Relaxed structures from a DFT study of a vacancy of W beside an adatom of H in free-standing monolayer 2H-WSe2

They can include metastable forms and reference structures, such as a clean host or a free molecule. Learned potentials proposed many of the starting structures, and made any amorphous part.

A slab (HSe72W35, charge -1), relaxed in HSE06:
108
Lattice="19.7233 0 0 -9.8616 17.0809 0 0 0 19" pbc="T T F"
Se 6.553 1.887 7.234
Se 9.858 1.894 7.245
Se -0.007 2.031 7.227
Se 4.913 4.73 7.233
Se 8.206 4.737 7.241
Se 11.499 4.738 7.243
Se -1.654 4.782 7.243
Se 1.647 4.839 7.203
Se -3.29 7.606 7.229
Se 0.001 7.63 7.229
Se 3.296 7.621 7.238
Se 6.571 7.589 7.246
Se 9.854 7.588 7.243
Se 13.143 7.588 7.238
Se -4.922 10.432 7.231
Se -1.63 10.448 7.234
Se 1.66 10.459 7.244
Se -3.258 13.268 7.233
Se 0.024 13.29 7.244
Se -4.854 16.087 7.209
Se -1.616 16.125 7.24
Se 3.196 1.842 7.278
Se 13.151 1.889 7.262
Se 16.458 1.874 7.287
Se 14.79 4.731 7.252
Se 8.213 10.443 7.265
Se 11.493 10.442 7.256
Se 4.941 10.454 7.257
Se -6.556 13.264 7.253
Se 3.312 13.299 7.273
Se 6.594 13.301 7.306
Se 9.854 13.31 7.292
Se -8.131 16.071 7.257
Se 1.662 16.132 7.257
Se 4.953 16.136 7.303
Se 8.433 16.254 7.682
W 13.139 0.004 8.937
W 4.898 2.826 8.886
W 8.2 2.836 8.898
W 11.498 2.846 8.91
W 14.788 2.838 8.928
W -1.683 2.915 8.928
W 1.545 2.977 8.871
W -3.297 5.726 8.9
W 0.008 5.746 8.893
W 3.29 5.722 8.893
W 6.557 5.682 8.898
W 9.852 5.687 8.901
W 13.142 5.693 8.901
W -4.93 8.541 8.896
W 4.934 8.55 8.908
W 8.214 8.532 8.912
W 11.502 8.532 8.903
W -1.645 8.558 8.895
W 1.646 8.563 8.9
W -6.552 11.363 8.904
W -3.274 11.378 8.897
W 0.011 11.394 8.904
W 3.294 11.393 8.922
W 6.573 11.375 8.938
W 9.852 11.384 8.933
W -4.884 14.217 8.9
W -1.624 14.225 8.902
W 1.652 14.235 8.922
W 11.533 14.162 8.945
W -6.516 16.928 8.881
W -3.264 17.068 8.896
W 0.009 17.078 8.909
W 16.406 -0.001 9.003
W 4.931 14.234 8.963
W 8.212 14.2 9.009
Se 3.181 1.84 10.475
Se -0.012 2.001 10.522
Se -8.132 16.066 10.543
Se 6.541 1.89 10.553
Se 9.845 1.9 10.565
Se 13.132 1.91 10.588
Se 16.444 1.945 10.61
Se 4.907 4.719 10.552
Se 8.203 4.735 10.556
Se 11.496 4.747 10.564
Se -1.649 4.816 10.565
Se 1.642 4.816 10.572
Se 14.787 4.758 10.565
Se -3.289 7.611 10.563
Se -0.002 7.625 10.562
Se 3.288 7.607 10.562
Se 6.567 7.574 10.565
Se 9.86 7.579 10.565
Se 13.149 7.589 10.56
Se -4.915 10.425 10.565
Se -1.636 10.443 10.563
Se 1.644 10.444 10.573
Se 4.924 10.426 10.587
Se 8.218 10.413 10.59
Se 11.515 10.422 10.568
Se -6.517 13.243 10.573
Se 6.552 13.242 10.633
Se -3.259 13.266 10.565
Se 0.005 13.282 10.574
Se 3.276 13.278 10.598
Se 9.903 13.256 10.624
Se -4.87 16.096 10.579
Se -1.63 16.125 10.564
Se 1.631 16.132 10.586
Se 4.884 16.133 10.632
Se 8.215 16.125 10.714
H 7.332 15.618 11.797

A slab (HSe72W35, charge -1, net moment 4 μB), relaxed in HSE06:
108
Lattice="19.7233 0 0 -9.8616 17.0809 0 0 0 19" pbc="T T F"
Se 1.645 4.78 7.241
Se -4.899 16.115 7.241
Se 0.03 1.874 7.33
Se 3.289 1.899 7.262
Se 6.583 1.896 7.26
Se 9.869 1.897 7.268
Se 13.157 1.888 7.286
Se 16.457 1.865 7.318
Se -1.637 4.747 7.262
Se 8.223 4.747 7.265
Se 11.51 4.742 7.272
Se 14.799 4.733 7.278
Se 4.934 4.753 7.26
Se -3.288 7.59 7.267
Se -0.002 7.599 7.265
Se 3.288 7.601 7.263
Se 6.577 7.597 7.268
Se 9.862 7.597 7.272
Se 13.149 7.591 7.269
Se -4.932 10.438 7.267
Se -1.644 10.438 7.264
Se 1.641 10.44 7.268
Se 4.924 10.438 7.276
Se 8.214 10.449 7.286
Se 11.499 10.449 7.278
Se -6.568 13.289 7.262
Se -3.281 13.279 7.265
Se 0.001 13.281 7.268
Se 3.283 13.282 7.29
Se 6.55 13.278 7.291
Se 9.844 13.32 7.317
Se -1.634 16.127 7.263
Se 1.64 16.126 7.277
Se 4.913 16.113 7.291
Se -8.223 16.169 7.33
Se 8.283 16.169 7.527
W 8.222 2.846 8.924
W 11.506 2.845 8.935
W 14.796 2.843 8.949
W -1.633 2.882 8.946
W 1.666 2.912 8.912
W 4.939 2.851 8.916
W -3.281 5.699 8.932
W 0.004 5.703 8.925
W 3.288 5.706 8.921
W 6.576 5.697 8.924
W 9.864 5.695 8.928
W 13.152 5.694 8.932
W -4.93 8.541 8.928
W -1.646 8.544 8.926
W 1.642 8.544 8.927
W 4.928 8.538 8.931
W 8.217 8.541 8.935
W 11.508 8.543 8.932
W -6.566 11.39 8.932
W -3.285 11.383 8.926
W -0.004 11.385 8.93
W 3.276 11.377 8.94
W 9.861 11.392 8.949
W -8.182 14.225 8.946
W -4.92 14.232 8.925
W -1.64 14.231 8.927
W 1.63 14.229 8.941
W -6.506 17.067 8.911
W -3.276 17.074 8.921
W -0.003 17.079 8.931
W 6.554 11.376 8.951
W 4.912 14.223 8.967
W 8.149 14.166 8.994
W 3.267 17.068 8.951
W 6.481 17.055 8.995
Se 0.03 1.864 10.51
Se -8.232 16.175 10.509
Se 3.285 1.896 10.561
Se 6.575 1.898 10.58
Se 9.858 1.899 10.591
Se 13.141 1.9 10.604
Se 16.452 1.912 10.61
Se 4.931 4.745 10.58
Se 8.218 4.745 10.585
Se 11.506 4.747 10.591
Se -1.63 4.767 10.604
Se 1.646 4.768 10.598
Se 14.796 4.752 10.596
Se -3.286 7.595 10.59
Se -0.001 7.597 10.587
Se 3.284 7.591 10.589
Se 6.573 7.587 10.591
Se 9.864 7.591 10.591
Se 13.151 7.593 10.591
Se -4.926 10.437 10.59
Se -1.646 10.436 10.591
Se 1.632 10.431 10.596
Se 4.913 10.418 10.604
Se 8.216 10.431 10.604
Se 11.513 10.438 10.596
Se 6.522 13.234 10.649
Se -6.548 13.285 10.604
Se -3.282 13.281 10.587
Se -0.012 13.278 10.596
Se 3.258 13.268 10.61
Se 9.882 13.292 10.61
Se -4.909 16.122 10.598
Se -1.645 16.129 10.589
Se 1.617 16.126 10.604
Se 4.861 16.112 10.65
Se 8.194 16.118 10.661
H 7.325 15.615 11.759

A slab (HSe72W35, charge -1), relaxed in HSE06:
108
Lattice="19.7233 0 0 -9.8616 17.0809 0 0 0 19" pbc="T T F"
Se 6.555 1.887 7.242
Se -0.02 2.024 7.227
Se 4.913 4.732 7.24
Se -1.658 4.789 7.246
Se 1.643 4.832 7.213
Se -3.29 7.607 7.242
Se 0 7.628 7.24
Se 3.294 7.619 7.246
Se -4.92 10.43 7.245
Se -1.63 10.447 7.246
Se -3.259 13.268 7.245
Se -4.858 16.086 7.222
Se -1.618 16.124 7.249
Se 3.204 1.847 7.272
Se 9.857 1.895 7.254
Se 13.148 1.892 7.271
Se 16.448 1.879 7.294
Se 8.207 4.738 7.251
Se 11.498 4.74 7.254
Se 14.788 4.738 7.26
Se 6.571 7.589 7.255
Se 9.854 7.589 7.256
Se 13.143 7.589 7.252
Se 8.215 10.442 7.276
Se 11.496 10.439 7.266
Se 1.658 10.457 7.253
Se 4.94 10.452 7.266
Se -6.55 13.257 7.259
Se 0.022 13.288 7.254
Se 3.309 13.297 7.281
Se 6.589 13.299 7.303
Se 9.857 13.307 7.31
Se -8.14 16.07 7.271
Se 1.658 16.132 7.264
Se 4.95 16.134 7.3
Se 8.408 16.238 7.624
W 13.139 0.001 8.941
W 4.897 2.827 8.891
W 8.199 2.837 8.908
W 11.495 2.846 8.92
W 14.785 2.847 8.934
W -1.679 2.921 8.926
W 1.548 2.958 8.87
W -3.298 5.727 8.912
W 0.003 5.741 8.901
W 3.288 5.719 8.9
W 6.557 5.682 8.907
W 9.852 5.688 8.912
W 13.141 5.694 8.914
W -4.929 8.541 8.91
W 4.933 8.547 8.917
W 8.212 8.531 8.923
W 11.502 8.533 8.916
W -1.644 8.557 8.908
W 1.646 8.561 8.91
W -6.551 11.36 8.917
W -3.273 11.378 8.911
W 0.011 11.393 8.915
W 3.293 11.391 8.93
W 6.571 11.378 8.945
W 9.858 11.379 8.943
W -4.888 14.213 8.911
W -1.624 14.226 8.913
W 1.649 14.237 8.929
W -6.524 16.943 8.88
W -3.265 17.069 8.906
W 0.007 17.079 8.918
W 16.392 0.004 8.999
W -8.17 14.165 8.955
W 4.935 14.236 8.964
W 8.199 14.192 9.006
Se 3.185 1.842 10.483
Se -0.015 1.973 10.515
Se 6.54 1.891 10.561
Se 9.844 1.899 10.575
Se 13.132 1.908 10.593
Se 16.441 1.943 10.609
Se 4.906 4.719 10.559
Se 8.201 4.735 10.567
Se 11.495 4.746 10.575
Se -1.649 4.81 10.575
Se 1.639 4.802 10.571
Se 14.786 4.76 10.577
Se -3.288 7.61 10.576
Se 0 7.62 10.571
Se 3.286 7.603 10.571
Se 6.566 7.574 10.576
Se 9.858 7.58 10.577
Se 13.149 7.589 10.573
Se -4.912 10.425 10.578
Se -1.634 10.442 10.575
Se 1.644 10.443 10.583
Se 4.924 10.426 10.594
Se 8.217 10.415 10.598
Se 11.518 10.421 10.583
Se -6.513 13.239 10.589
Se 6.549 13.245 10.64
Se -3.26 13.269 10.577
Se 0.006 13.283 10.584
Se 3.278 13.28 10.601
Se 9.898 13.261 10.624
Se -8.14 16.061 10.556
Se -4.882 16.1 10.581
Se -1.632 16.126 10.574
Se 1.631 16.133 10.593
Se 4.886 16.133 10.635
Se 8.225 16.137 10.69
H 7.352 15.637 11.787

A slab (HSe72W35, charge -2, net moment 1 μB), relaxed in r2SCAN+rVV10:
108
Lattice="19.7951 0 0 -9.8975 17.143 0 0 0 19" pbc="T T F"
Se 1.645 4.838 7.235
Se -4.884 16.141 7.24
Se 3.197 1.839 7.31
Se 6.57 1.887 7.261
Se 9.889 1.896 7.27
Se 13.196 1.897 7.285
Se 16.497 1.891 7.295
Se -0.028 2.008 7.268
Se 4.925 4.738 7.26
Se 8.233 4.748 7.27
Se -1.666 4.804 7.266
Se 11.54 4.753 7.272
Se 14.843 4.756 7.279
Se -3.301 7.632 7.262
Se 3.304 7.641 7.264
Se 6.592 7.609 7.271
Se 9.89 7.61 7.273
Se 13.193 7.613 7.273
Se -0.001 7.65 7.259
Se -4.935 10.463 7.264
Se -1.635 10.481 7.265
Se 1.664 10.49 7.267
Se 4.959 10.486 7.276
Se 8.246 10.473 7.289
Se 11.544 10.469 7.283
Se -6.57 13.294 7.275
Se -3.271 13.311 7.263
Se 0.023 13.332 7.268
Se 3.323 13.342 7.29
Se 6.621 13.347 7.305
Se 9.893 13.333 7.301
Se -8.177 16.113 7.285
Se -1.626 16.176 7.266
Se 1.666 16.186 7.275
Se 4.975 16.193 7.303
Se 8.422 16.286 7.582
W 4.909 2.829 8.918
W 8.226 2.839 8.928
W 11.535 2.85 8.938
W 18.097 2.919 8.943
W 1.537 2.967 8.91
W -3.309 5.749 8.935
W 3.297 5.736 8.923
W 6.575 5.696 8.928
W 9.887 5.703 8.933
W 13.189 5.709 8.936
W 0.004 5.759 8.925
W -4.943 8.57 8.934
W -1.649 8.585 8.93
W 1.651 8.59 8.93
W 4.95 8.577 8.935
W 8.24 8.555 8.94
W 11.543 8.559 8.938
W -6.569 11.395 8.94
W -3.284 11.415 8.933
W 0.014 11.432 8.934
W 3.307 11.429 8.944
W -4.904 14.26 8.932
W -1.629 14.27 8.932
W 1.658 14.285 8.944
W -6.556 16.982 8.917
W -3.278 17.123 8.926
W 0.009 17.134 8.935
W 16.462 0.018 8.995
W 14.84 2.855 8.951
W 6.594 11.422 8.955
W 9.897 11.417 8.956
W 8.254 14.238 9
W 11.577 14.206 8.955
W 4.96 14.287 8.969
W 3.296 17.136 8.953
Se 3.19 1.839 10.515
Se -0.02 1.979 10.548
Se 6.561 1.889 10.586
Se 9.879 1.898 10.596
Se 13.182 1.907 10.61
Se 16.495 1.939 10.631
Se 4.92 4.73 10.585
Se 8.228 4.745 10.589
Se -1.657 4.817 10.6
Se 1.645 4.823 10.604
Se 11.536 4.756 10.598
Se 14.841 4.772 10.601
Se -3.297 7.635 10.604
Se 0 7.646 10.597
Se 3.299 7.63 10.593
Se 6.587 7.598 10.597
Se 9.891 7.603 10.6
Se 13.196 7.613 10.597
Se -4.929 10.461 10.607
Se -1.636 10.478 10.599
Se 1.655 10.481 10.604
Se 4.946 10.467 10.612
Se 8.246 10.453 10.613
Se 11.558 10.456 10.605
Se -6.55 13.291 10.607
Se -3.271 13.313 10.6
Se 0.011 13.329 10.604
Se 3.3 13.329 10.615
Se 6.591 13.304 10.643
Se 9.929 13.304 10.639
Se -8.183 16.125 10.566
Se -4.893 16.15 10.61
Se -1.635 16.178 10.595
Se 1.645 16.187 10.61
Se 4.924 16.192 10.64
Se 8.293 16.212 10.668
H 7.413 15.707 11.765

A slab (HSe72W35, charge -2, net moment 3 μB), relaxed in r2SCAN+rVV10:
108
Lattice="19.7951 0 0 -9.8975 17.143 0 0 0 19" pbc="T T F"
Se 3.263 1.882 7.248
Se 6.593 1.896 7.247
Se -0.012 1.973 7.245
Se 1.647 4.809 7.233
Se 4.94 4.76 7.246
Se -4.909 16.163 7.235
Se 9.901 1.901 7.259
Se 13.209 1.895 7.279
Se 16.529 1.874 7.318
Se -1.658 4.795 7.252
Se 8.246 4.76 7.256
Se 11.55 4.757 7.265
Se 14.851 4.751 7.27
Se -3.299 7.629 7.257
Se 0 7.64 7.252
Se 3.3 7.636 7.251
Se 6.598 7.622 7.259
Se 9.895 7.622 7.265
Se 13.196 7.618 7.264
Se -4.94 10.47 7.257
Se -1.642 10.48 7.255
Se 1.654 10.485 7.259
Se 4.949 10.481 7.269
Se 8.247 10.49 7.28
Se 11.541 10.485 7.271
Se -6.575 13.311 7.255
Se -3.281 13.322 7.253
Se 0.01 13.331 7.259
Se 3.304 13.335 7.283
Se 6.583 13.337 7.279
Se 9.889 13.376 7.321
Se -8.201 16.15 7.256
Se -1.634 16.182 7.251
Se 1.654 16.187 7.268
Se 4.945 16.174 7.278
Se 8.375 16.263 7.557
W 4.934 2.847 8.9
W -1.626 2.925 8.936
W 1.624 2.913 8.886
W 8.241 2.851 8.915
W 11.546 2.852 8.929
W 14.851 2.856 8.945
W -3.303 5.739 8.928
W -0.002 5.743 8.915
W 3.298 5.736 8.911
W 6.591 5.71 8.915
W 9.894 5.712 8.922
W 13.198 5.713 8.928
W -4.945 8.573 8.925
W -1.648 8.583 8.922
W 1.651 8.583 8.92
W 4.946 8.572 8.924
W 8.243 8.571 8.93
W 11.548 8.572 8.928
W -6.578 11.412 8.929
W -3.288 11.423 8.922
W 0.004 11.43 8.925
W 3.294 11.423 8.935
W 6.583 11.425 8.946
W 9.9 11.432 8.947
W -8.178 14.27 8.943
W -4.924 14.268 8.917
W -1.638 14.279 8.921
W 1.643 14.283 8.935
W -6.562 17.091 8.888
W -3.28 17.13 8.912
W 0 17.139 8.924
W 3.29 17.13 8.945
W 8.175 14.227 8.993
W 4.94 14.28 8.963
W 6.512 17.107 8.991
Se -0.004 1.93 10.538
Se 3.253 1.878 10.531
Se -8.225 16.17 10.545
Se 6.58 1.899 10.571
Se 9.887 1.904 10.586
Se 13.192 1.906 10.601
Se 16.525 1.922 10.6
Se 4.935 4.748 10.57
Se -1.647 4.811 10.599
Se 1.649 4.784 10.577
Se 8.238 4.755 10.579
Se 11.544 4.761 10.588
Se 14.849 4.769 10.596
Se -3.296 7.634 10.592
Se 0.003 7.634 10.586
Se 3.296 7.622 10.585
Se 6.593 7.608 10.586
Se 9.896 7.615 10.588
Se 13.198 7.619 10.589
Se -4.934 10.47 10.593
Se -1.644 10.478 10.59
Se 1.644 10.474 10.594
Se 4.936 10.459 10.601
Se 8.247 10.469 10.602
Se 11.556 10.472 10.597
Se -6.552 13.308 10.602
Se -3.284 13.327 10.587
Se -0.004 13.328 10.595
Se 3.279 13.321 10.607
Se 9.927 13.347 10.604
Se -4.929 16.178 10.579
Se -1.648 16.185 10.586
Se 1.63 16.187 10.6
Se 6.553 13.289 10.655
Se 4.888 16.173 10.654
Se 8.254 16.193 10.655
H 7.387 15.695 11.767

A slab (HSe72W35, charge -2, net moment 1 μB), relaxed in HSE06:
108
Lattice="19.7233 0 0 -9.8616 17.0809 0 0 0 19" pbc="T T F"
Se 1.639 4.827 7.244
Se -4.863 16.086 7.247
Se 3.183 1.836 7.324
Se 6.546 1.886 7.27
Se 9.853 1.895 7.278
Se 13.147 1.896 7.292
Se 16.435 1.892 7.302
Se -0.027 2.009 7.283
Se 4.907 4.725 7.27
Se 8.203 4.736 7.277
Se 11.498 4.741 7.279
Se 14.789 4.745 7.287
Se -1.659 4.791 7.277
Se -3.288 7.61 7.269
Se 0 7.628 7.268
Se 3.293 7.618 7.273
Se 6.568 7.585 7.278
Se 9.855 7.587 7.279
Se 13.147 7.59 7.28
Se -4.916 10.43 7.27
Se -1.628 10.448 7.273
Se 8.216 10.437 7.294
Se 11.504 10.435 7.289
Se 1.659 10.457 7.274
Se 4.941 10.453 7.282
Se -6.545 13.251 7.283
Se -3.257 13.267 7.27
Se 0.024 13.289 7.275
Se 3.313 13.3 7.297
Se 6.599 13.303 7.31
Se 9.858 13.286 7.305
Se -8.144 16.058 7.297
Se -1.619 16.123 7.274
Se 1.661 16.133 7.282
Se 4.957 16.142 7.308
Se 8.394 16.233 7.586
W 4.892 2.824 8.924
W 8.196 2.834 8.932
W 11.492 2.846 8.942
W 18.025 2.914 8.95
W 1.531 2.969 8.919
W -3.297 5.735 8.94
W 0.006 5.746 8.932
W 3.286 5.721 8.929
W 6.552 5.68 8.932
W 9.851 5.687 8.936
W 13.14 5.694 8.939
W -4.924 8.544 8.937
W 8.211 8.528 8.943
W 11.502 8.532 8.94
W -1.643 8.559 8.935
W 1.646 8.565 8.934
W 4.934 8.551 8.938
W -6.543 11.358 8.942
W -3.271 11.378 8.936
W 0.015 11.396 8.937
W 3.297 11.394 8.946
W -4.883 14.213 8.935
W -1.621 14.223 8.935
W 1.654 14.238 8.946
W -6.526 16.922 8.924
W -3.264 17.066 8.93
W 0.011 17.077 8.938
W 16.402 0.026 8.997
W 14.784 2.851 8.955
W 6.571 11.385 8.957
W 9.861 11.377 8.957
W 4.945 14.242 8.971
W 8.228 14.189 9
W 11.532 14.152 8.958
W 3.284 17.079 8.956
Se 3.178 1.836 10.517
Se 6.538 1.887 10.587
Se 9.844 1.897 10.596
Se 13.133 1.906 10.609
Se 16.431 1.939 10.632
Se -0.018 1.989 10.558
Se 4.903 4.719 10.587
Se 8.199 4.733 10.589
Se 11.494 4.745 10.599
Se -1.651 4.806 10.602
Se 1.64 4.816 10.609
Se 14.786 4.761 10.601
Se -3.285 7.614 10.605
Se 0.001 7.625 10.599
Se 3.289 7.609 10.594
Se 6.564 7.576 10.597
Se 9.856 7.58 10.599
Se 13.149 7.59 10.597
Se -4.91 10.428 10.606
Se -1.629 10.446 10.599
Se 1.651 10.449 10.604
Se 4.93 10.435 10.611
Se 8.216 10.419 10.611
Se 11.517 10.423 10.603
Se -6.525 13.247 10.605
Se -3.257 13.268 10.601
Se 0.013 13.286 10.604
Se 3.291 13.287 10.613
Se 6.57 13.262 10.64
Se 9.894 13.256 10.638
Se -8.144 16.066 10.571
Se -4.87 16.093 10.613
Se -1.627 16.124 10.595
Se 1.641 16.133 10.61
Se 4.909 16.139 10.64
Se 8.266 16.159 10.658
H 7.391 15.655 11.756

A slab (HSe72W35, charge -2, net moment 3 μB), relaxed in HSE06:
108
Lattice="19.7233 0 0 -9.8616 17.0809 0 0 0 19" pbc="T T F"
Se 1.64 4.794 7.238
Se -4.89 16.104 7.239
Se 3.251 1.876 7.254
Se 6.57 1.89 7.251
Se 9.865 1.895 7.263
Se 13.16 1.889 7.283
Se 16.47 1.868 7.326
Se -0.013 1.972 7.252
Se 4.922 4.744 7.251
Se 8.216 4.743 7.259
Se 11.507 4.74 7.268
Se 14.797 4.735 7.274
Se -1.652 4.78 7.257
Se -3.288 7.603 7.261
Se -0.001 7.614 7.256
Se 3.288 7.609 7.255
Se 6.574 7.595 7.264
Se 9.859 7.595 7.268
Se 13.147 7.591 7.267
Se -4.922 10.432 7.261
Se -1.636 10.443 7.26
Se 1.647 10.447 7.263
Se 4.93 10.443 7.273
Se 11.499 10.447 7.275
Se 8.216 10.453 7.284
Se -6.548 13.26 7.257
Se -3.269 13.273 7.257
Se 0.01 13.283 7.263
Se 3.291 13.287 7.288
Se 6.557 13.288 7.283
Se 9.854 13.329 7.326
Se -8.161 16.084 7.255
Se -1.628 16.124 7.256
Se 1.648 16.128 7.273
Se 4.924 16.114 7.283
Se 8.344 16.204 7.563
W 4.917 2.838 8.902
W 8.212 2.842 8.916
W 11.503 2.842 8.93
W 14.795 2.847 8.946
W -1.622 2.921 8.939
W 1.62 2.907 8.888
W -3.292 5.72 8.928
W -0.003 5.725 8.917
W 3.286 5.717 8.912
W 6.567 5.69 8.916
W 9.858 5.691 8.922
W 13.149 5.693 8.928
W -4.927 8.542 8.925
W 4.927 8.541 8.925
W 8.213 8.54 8.93
W 11.506 8.54 8.928
W -1.642 8.553 8.923
W 1.644 8.553 8.922
W -6.554 11.37 8.929
W -3.276 11.382 8.923
W 0.003 11.389 8.926
W 3.282 11.382 8.937
W 6.558 11.383 8.947
W 9.864 11.389 8.947
W -8.144 14.215 8.941
W -4.905 14.215 8.917
W -1.632 14.228 8.922
W 1.636 14.232 8.937
W -6.534 17.03 8.889
W -3.268 17.068 8.913
W -0.001 17.077 8.925
W 3.275 17.068 8.947
W 4.92 14.227 8.965
W 8.141 14.173 8.994
W 6.483 17.044 8.994
Se -0.006 1.933 10.54
Se 3.242 1.872 10.528
Se -8.189 16.107 10.543
Se 6.557 1.893 10.568
Se 9.851 1.898 10.583
Se 13.143 1.9 10.599
Se 16.464 1.919 10.597
Se 4.918 4.732 10.568
Se 8.209 4.739 10.576
Se 11.501 4.745 10.584
Se -1.643 4.799 10.597
Se 1.642 4.77 10.575
Se 14.794 4.754 10.593
Se -3.286 7.607 10.589
Se 0.002 7.608 10.584
Se 3.284 7.595 10.583
Se 6.569 7.581 10.583
Se 9.86 7.587 10.584
Se 13.15 7.592 10.586
Se -4.916 10.431 10.589
Se -1.639 10.441 10.588
Se 1.638 10.436 10.592
Se 4.918 10.421 10.598
Se 8.217 10.431 10.599
Se 11.514 10.434 10.593
Se -6.527 13.258 10.598
Se -3.272 13.278 10.584
Se -0.004 13.28 10.592
Se 3.265 13.272 10.605
Se 9.894 13.298 10.598
Se -4.91 16.118 10.576
Se -1.642 16.127 10.583
Se 1.623 16.129 10.598
Se 8.221 16.133 10.648
Se 6.526 13.239 10.653
Se 4.867 16.113 10.654
H 7.36 15.636 11.762

A slab (HSe72W35, charge -2, net moment 1 μB), relaxed in HSE06:
108
Lattice="19.7233 0 0 -9.8616 17.0809 0 0 0 19" pbc="T T F"
Se -8.106 16.031 7.233
Se -4.858 16.086 7.24
Se 3.177 1.845 7.33
Se 6.544 1.888 7.275
Se 9.853 1.895 7.286
Se 13.148 1.896 7.309
Se 16.437 1.897 7.328
Se 4.902 4.726 7.28
Se 8.201 4.736 7.285
Se 11.497 4.74 7.29
Se 14.789 4.742 7.305
Se -1.658 4.772 7.309
Se 1.632 4.818 7.267
Se -3.287 7.602 7.283
Se -0.003 7.619 7.285
Se 3.288 7.613 7.286
Se 6.564 7.584 7.286
Se 9.852 7.585 7.286
Se 13.146 7.587 7.289
Se -4.914 10.422 7.275
Se -1.627 10.441 7.281
Se 4.936 10.449 7.291
Se 8.211 10.436 7.297
Se 11.503 10.432 7.289
Se 1.656 10.452 7.285
Se -6.535 13.238 7.268
Se -3.253 13.262 7.269
Se 0.024 13.285 7.282
Se 3.31 13.299 7.306
Se 6.586 13.299 7.313
Se 9.846 13.286 7.298
Se -1.616 16.122 7.277
Se 1.662 16.133 7.292
Se 4.959 16.146 7.325
Se -0.025 1.956 7.363
Se 8.388 16.23 7.595
W 4.891 2.824 8.931
W 8.194 2.833 8.939
W 1.529 2.964 8.948
W 3.283 5.717 8.944
W 6.55 5.68 8.941
W 9.848 5.687 8.945
W -4.926 8.542 8.946
W 4.931 8.549 8.948
W 8.209 8.529 8.949
W 11.499 8.533 8.946
W -1.645 8.556 8.948
W 1.643 8.562 8.948
W -6.545 11.357 8.942
W -3.272 11.377 8.94
W 0.013 11.393 8.946
W -4.884 14.21 8.926
W -1.623 14.222 8.939
W 11.541 14.155 8.926
W -6.524 16.925 8.91
W -3.265 17.065 8.93
W 0.009 17.076 8.946
W 16.399 0.036 9.02
W 11.489 2.846 8.954
W 14.781 2.85 8.976
W 18.018 2.902 8.996
W -3.299 5.732 8.959
W 0.004 5.742 8.957
W 13.137 5.694 8.952
W 3.293 11.392 8.956
W 6.568 11.383 8.962
W 9.859 11.379 8.954
W 1.651 14.237 8.956
W 4.942 14.239 8.981
W 8.212 14.193 8.998
W 3.281 17.078 8.97
Se 3.183 1.827 10.526
Se -8.179 16.093 10.506
Se 6.537 1.883 10.592
Se 9.839 1.895 10.605
Se 13.125 1.904 10.625
Se -0.025 2.022 10.635
Se 4.904 4.716 10.597
Se 8.197 4.732 10.597
Se 11.489 4.745 10.61
Se -1.657 4.81 10.629
Se 1.641 4.816 10.633
Se 14.78 4.764 10.619
Se -3.289 7.615 10.619
Se -0.001 7.627 10.616
Se 3.288 7.608 10.607
Se 6.564 7.576 10.605
Se 9.854 7.583 10.606
Se 13.144 7.594 10.606
Se -4.914 10.43 10.61
Se -1.633 10.447 10.608
Se 1.648 10.449 10.614
Se 4.929 10.434 10.619
Se 8.218 10.423 10.614
Se 11.514 10.428 10.604
Se -6.532 13.254 10.595
Se -3.263 13.27 10.6
Se 0.008 13.285 10.611
Se 3.287 13.285 10.623
Se 6.568 13.259 10.648
Se 9.898 13.27 10.621
Se -4.877 16.091 10.604
Se -1.633 16.123 10.599
Se 1.636 16.131 10.621
Se 16.415 1.938 10.667
Se 4.904 16.135 10.654
Se 8.261 16.158 10.668
H 7.39 15.648 11.767
